Relaxed surfaces of NiRu3P2 (Pmc21)

Miller indices refer to the conventional cell with roughly a = 3.9 Å, b = 7.1 Å, c = 5.6 Å. A slab's termination, or an adsorbate's site, needn't be the most stable one. Unless it was free, the lattice is the bulk crystal's, which may come from another functional.

A (102) slab (8 Ni, 16 P and 24 Ru atoms), relaxed in r2SCAN with the first 24 atoms held:
48
Lattice="6.9831 0 0 0 9.5381 0 0 0 22.2764" pbc="T T F"
P 1.027 4.106 9.48
P 5.957 8.875 9.48
Ni 0.512 1.632 9.603
Ni 6.471 6.401 9.603
Ru 5.833 3.803 9.896
Ru 1.15 8.572 9.896
Ru 4.764 1.264 10.108
Ru 2.219 6.033 10.108
P 2.487 0.959 10.527
Ru 3.003 3.371 10.488
P 4.496 5.728 10.527
Ru 3.98 8.14 10.488
P 5.957 2.453 11.749
P 1.027 7.222 11.749
Ni 0.512 4.748 11.873
Ni 6.471 9.517 11.873
Ru 1.15 2.149 12.166
Ru 5.833 6.918 12.166
Ru 4.764 4.38 12.378
Ru 2.219 9.149 12.378
Ru 3.98 1.718 12.758
P 2.487 4.074 12.797
Ru 3.003 6.487 12.758
P 4.496 8.843 12.797
P 0.974 1.109 7.314
P 6.009 5.878 7.314
Ni 6.392 3.558 7.454
Ni 0.591 8.327 7.454
Ru 5.769 0.727 7.672
Ru 1.214 5.496 7.672
Ru 2.157 3.022 7.807
Ru 4.826 7.791 7.807
P 4.42 2.602 8.196
P 2.563 7.371 8.196
Ru 2.932 0.277 8.257
Ru 4.051 5.046 8.257
P 0.988 0.814 14.132
Ni 6.337 3.193 14.106
P 5.995 5.583 14.132
Ni 0.646 7.962 14.106
Ru 5.762 0.447 14.418
Ru 1.221 5.216 14.418
Ru 2.174 2.797 14.628
Ru 4.809 7.566 14.628
Ru 3.043 0.072 14.828
Ru 3.94 4.841 14.828
P 4.379 2.271 15.024
P 2.604 7.04 15.024

A (102) slab (8 Ni, 16 P and 24 Ru atoms), relaxed in r2SCAN with the first 24 atoms held:
48
Lattice="6.9831 0 0 0 9.5381 0 0 0 22.2764" pbc="T T F"
P 0.974 1.109 6.064
P 6.009 5.878 6.064
Ni 6.392 3.558 6.204
Ni 0.591 8.327 6.204
Ru 5.769 0.727 6.422
Ru 1.214 5.496 6.422
Ru 2.157 3.022 6.557
Ru 4.826 7.791 6.557
P 4.42 2.602 6.946
P 2.563 7.371 6.946
Ru 2.932 0.277 7.007
Ru 4.051 5.046 7.007
P 1.027 4.106 8.23
P 5.957 8.875 8.23
Ni 0.512 1.632 8.353
Ni 6.471 6.401 8.353
Ru 5.833 3.803 8.646
Ru 1.15 8.572 8.646
Ru 4.764 1.264 8.858
Ru 2.219 6.033 8.858
Ru 3.003 3.371 9.238
Ru 3.98 8.14 9.238
P 2.487 0.959 9.277
P 4.496 5.728 9.277
Ni 0.541 4.56 10.427
Ni 6.442 9.329 10.427
P 5.813 2.453 10.547
P 1.17 7.222 10.547
Ru 0.924 1.982 11.097
Ru 4.683 4.414 11.096
Ru 6.059 6.751 11.097
Ru 2.3 9.183 11.096
Ru 3.743 1.893 11.469
P 2.438 3.985 11.49
Ru 3.24 6.662 11.469
P 4.545 8.754 11.49
Ru 5.83 0.69 12.772
Ru 1.153 5.459 12.772
Ni 6.264 3.354 13.002
Ni 0.719 8.123 13.002
P 1.079 0.794 13.087
P 5.904 5.563 13.087
Ru 2.07 2.903 13.406
Ru 4.913 7.672 13.406
Ru 3.222 0.228 13.552
Ru 3.761 4.997 13.552
P 4.32 2.327 13.718
P 2.663 7.096 13.718

A (102) slab (8 Ni, 16 P and 24 Ru atoms), relaxed in r2SCAN with the first 24 atoms held:
48
Lattice="6.9831 0 0 0 9.5381 0 0 0 22.2764" pbc="T T F"
P 4.379 2.271 6.003
P 2.604 7.04 6.003
Ru 3.043 0.072 6.199
Ru 3.94 4.841 6.199
Ru 2.174 2.797 6.398
Ru 4.809 7.566 6.398
Ru 5.762 0.447 6.609
Ru 1.221 5.216 6.609
P 0.988 0.814 6.894
Ni 6.337 3.193 6.92
P 5.995 5.583 6.894
Ni 0.646 7.962 6.92
P 2.487 4.074 8.23
P 4.496 8.843 8.23
Ru 3.98 1.718 8.268
Ru 3.003 6.487 8.268
Ru 4.764 4.38 8.649
Ru 2.219 9.149 8.649
Ru 1.15 2.149 8.86
Ru 5.833 6.918 8.86
Ni 0.512 4.748 9.154
Ni 6.471 9.517 9.154
P 5.957 2.453 9.277
P 1.027 7.222 9.277
P 2.469 0.977 10.484
Ru 2.998 3.424 10.525
P 4.514 5.746 10.484
Ru 3.985 8.193 10.525
Ru 4.733 1.337 10.957
Ru 2.25 6.106 10.957
Ru 5.875 3.826 11.072
Ru 1.108 8.595 11.072
Ni 0.53 1.625 11.479
Ni 6.453 6.394 11.479
P 1.042 4.191 11.568
P 5.941 8.96 11.568
Ru 2.887 0.301 12.76
Ru 4.096 5.07 12.76
P 4.424 2.664 12.852
P 2.559 7.433 12.852
Ru 2.16 3.066 13.22
Ru 4.823 7.835 13.22
Ru 5.743 0.779 13.385
Ru 1.24 5.548 13.385
Ni 6.421 3.588 13.543
Ni 0.562 8.357 13.543
P 0.954 1.157 13.734
P 6.029 5.926 13.734

A (102) slab with H2O added as an adsorbate (2 H, 8 Ni, 1 O, 16 P and 24 Ru atoms), relaxed in r2SCAN with the first 24 atoms held:
51
Lattice="6.9831 0 0 0 9.5381 0 0 0 22.2764" pbc="T T F"
P 0.974 1.109 6.064
P 6.009 5.878 6.064
Ni 6.392 3.558 6.204
Ni 0.591 8.327 6.204
Ru 5.769 0.727 6.422
Ru 1.214 5.496 6.422
Ru 2.157 3.022 6.557
Ru 4.826 7.791 6.557
P 4.42 2.602 6.946
P 2.563 7.371 6.946
Ru 2.932 0.277 7.007
Ru 4.051 5.046 7.007
P 1.027 4.106 8.23
P 5.957 8.875 8.23
Ni 0.512 1.632 8.353
Ni 6.471 6.401 8.353
Ru 5.833 3.803 8.646
Ru 1.15 8.572 8.646
Ru 4.764 1.264 8.858
Ru 2.219 6.033 8.858
Ru 3.003 3.371 9.238
Ru 3.98 8.14 9.238
P 2.487 0.959 9.277
P 4.496 5.728 9.277
Ni 0.551 4.524 10.429
Ni 6.441 9.341 10.419
P 5.84 2.462 10.538
P 1.203 7.211 10.563
Ru 0.944 1.977 11.134
Ru 4.656 4.415 11.09
Ru 6.082 6.732 11.065
Ru 2.291 9.181 11.093
Ru 3.779 1.878 11.484
P 2.434 3.946 11.537
Ru 3.298 6.688 11.475
P 4.544 8.771 11.483
Ru 1.182 5.514 12.718
Ru 5.856 0.648 12.794
Ni 6.225 3.338 12.901
Ni 0.712 8.121 13.026
P 1.103 0.775 13.112
P 5.943 5.544 13.063
Ru 4.994 7.668 13.387
Ru 3.246 0.156 13.547
Ru 2.131 2.847 13.477
Ru 3.801 5.022 13.545
P 4.37 2.276 13.721
P 2.717 7.109 13.725
H 1.005 4.218 15.344
O 1.275 3.302 15.528
H 0.446 2.807 15.587

A (102) slab with H2O added as an adsorbate (2 H, 8 Ni, 1 O, 16 P and 24 Ru atoms), relaxed in r2SCAN with the first 24 atoms held:
51
Lattice="6.9831 0 0 0 9.5381 0 0 0 22.2764" pbc="T T F"
P 4.379 2.271 6.003
P 2.604 7.04 6.003
Ru 3.043 0.072 6.199
Ru 3.94 4.841 6.199
Ru 2.174 2.797 6.398
Ru 4.809 7.566 6.398
Ru 5.762 0.447 6.609
Ru 1.221 5.216 6.609
P 0.988 0.814 6.894
Ni 6.337 3.193 6.92
P 5.995 5.583 6.894
Ni 0.646 7.962 6.92
P 2.487 4.074 8.23
P 4.496 8.843 8.23
Ru 3.98 1.718 8.268
Ru 3.003 6.487 8.268
Ru 4.764 4.38 8.649
Ru 2.219 9.149 8.649
Ru 1.15 2.149 8.86
Ru 5.833 6.918 8.86
Ni 0.512 4.748 9.154
Ni 6.471 9.517 9.154
P 5.957 2.453 9.277
P 1.027 7.222 9.277
P 2.452 0.98 10.49
Ru 2.988 3.433 10.517
P 4.517 5.754 10.478
Ru 3.981 8.194 10.521
Ru 4.719 1.347 10.955
Ru 2.248 6.109 10.973
Ru 5.894 3.817 11.067
Ru 1.112 8.591 11.074
Ni 0.494 1.599 11.464
Ni 6.485 6.359 11.481
P 5.941 8.975 11.542
P 1.043 4.223 11.632
Ru 4.11 5.05 12.732
Ru 2.898 0.295 12.768
P 4.422 2.659 12.85
P 2.568 7.459 12.847
Ru 2.16 3.011 13.195
Ru 4.844 7.829 13.203
Ru 5.74 0.774 13.372
Ni 6.42 3.571 13.531
Ru 1.264 5.605 13.459
Ni 0.56 8.386 13.551
P 6.022 5.917 13.699
P 0.951 1.138 13.759
O 1.913 5.498 15.649
H 2.796 5.89 15.645
H 2.07 4.542 15.697

A (102) slab with NH3 added as an adsorbate (3 H, 1 N, 8 Ni, 16 P and 24 Ru atoms), relaxed in r2SCAN with the first 24 atoms held:
52
Lattice="6.9831 0 0 0 9.5381 0 0 0 22.2764" pbc="T T F"
P 0.974 1.109 6.064
P 6.009 5.878 6.064
Ni 6.392 3.558 6.204
Ni 0.591 8.327 6.204
Ru 5.769 0.727 6.422
Ru 1.214 5.496 6.422
Ru 2.157 3.022 6.557
Ru 4.826 7.791 6.557
P 4.42 2.602 6.946
P 2.563 7.371 6.946
Ru 2.932 0.277 7.007
Ru 4.051 5.046 7.007
P 1.027 4.106 8.23
P 5.957 8.875 8.23
Ni 0.512 1.632 8.353
Ni 6.471 6.401 8.353
Ru 5.833 3.803 8.646
Ru 1.15 8.572 8.646
Ru 4.764 1.264 8.858
Ru 2.219 6.033 8.858
Ru 3.003 3.371 9.238
Ru 3.98 8.14 9.238
P 2.487 0.959 9.277
P 4.496 5.728 9.277
Ni 0.554 4.521 10.426
Ni 6.447 9.342 10.42
P 5.841 2.462 10.542
P 1.201 7.207 10.563
Ru 0.948 1.976 11.128
Ru 4.658 4.413 11.088
Ru 6.077 6.736 11.062
Ru 2.291 9.181 11.095
Ru 3.777 1.878 11.487
P 2.433 3.942 11.547
Ru 3.296 6.689 11.471
P 4.547 8.764 11.482
Ru 1.178 5.519 12.709
Ru 5.85 0.648 12.787
Ni 6.219 3.339 12.91
Ni 0.713 8.118 13.031
P 1.102 0.765 13.103
P 5.939 5.542 13.057
Ru 4.989 7.664 13.389
Ru 2.105 2.835 13.495
Ru 3.794 5.015 13.537
Ru 3.249 0.154 13.551
P 4.36 2.278 13.724
P 2.714 7.105 13.728
N 1.32 3.23 15.517
H 1.068 4.212 15.561
H 0.482 2.679 15.673
H 1.987 3.026 16.252

A (102) slab with NH3 added as an adsorbate (3 H, 1 N, 8 Ni, 16 P and 24 Ru atoms), relaxed in r2SCAN with the first 24 atoms held:
52
Lattice="6.9831 0 0 0 9.5381 0 0 0 22.2764" pbc="T T F"
P 4.379 2.271 6.003
P 2.604 7.04 6.003
Ru 3.043 0.072 6.199
Ru 3.94 4.841 6.199
Ru 2.174 2.797 6.398
Ru 4.809 7.566 6.398
Ru 5.762 0.447 6.609
Ru 1.221 5.216 6.609
P 0.988 0.814 6.894
Ni 6.337 3.193 6.92
P 5.995 5.583 6.894
Ni 0.646 7.962 6.92
P 2.487 4.074 8.23
P 4.496 8.843 8.23
Ru 3.98 1.718 8.268
Ru 3.003 6.487 8.268
Ru 4.764 4.38 8.649
Ru 2.219 9.149 8.649
Ru 1.15 2.149 8.86
Ru 5.833 6.918 8.86
Ni 0.512 4.748 9.154
Ni 6.471 9.517 9.154
P 5.957 2.453 9.277
P 1.027 7.222 9.277
P 2.467 0.986 10.477
Ru 3 3.425 10.519
P 4.532 5.747 10.492
Ru 3.998 8.202 10.518
Ru 4.734 1.34 10.976
Ru 2.266 6.119 10.957
Ru 5.868 3.819 11.075
Ru 1.085 8.587 11.065
Ni 0.505 1.596 11.481
P 1.04 4.209 11.539
Ni 6.487 6.367 11.467
P 5.939 8.998 11.64
Ru 2.873 0.28 12.729
Ru 4.088 5.066 12.773
P 4.416 2.693 12.854
P 2.561 7.429 12.851
Ru 2.138 3.067 13.204
Ru 4.822 7.778 13.194
Ru 1.241 5.544 13.372
Ru 5.718 0.853 13.481
Ni 0.565 8.338 13.523
Ni 6.428 3.624 13.555
P 0.964 1.155 13.693
P 6.033 5.906 13.768
N 5.152 0.753 15.609
H 4.176 1.017 15.693
H 5.25 9.34 15.943
H 5.705 1.369 16.194
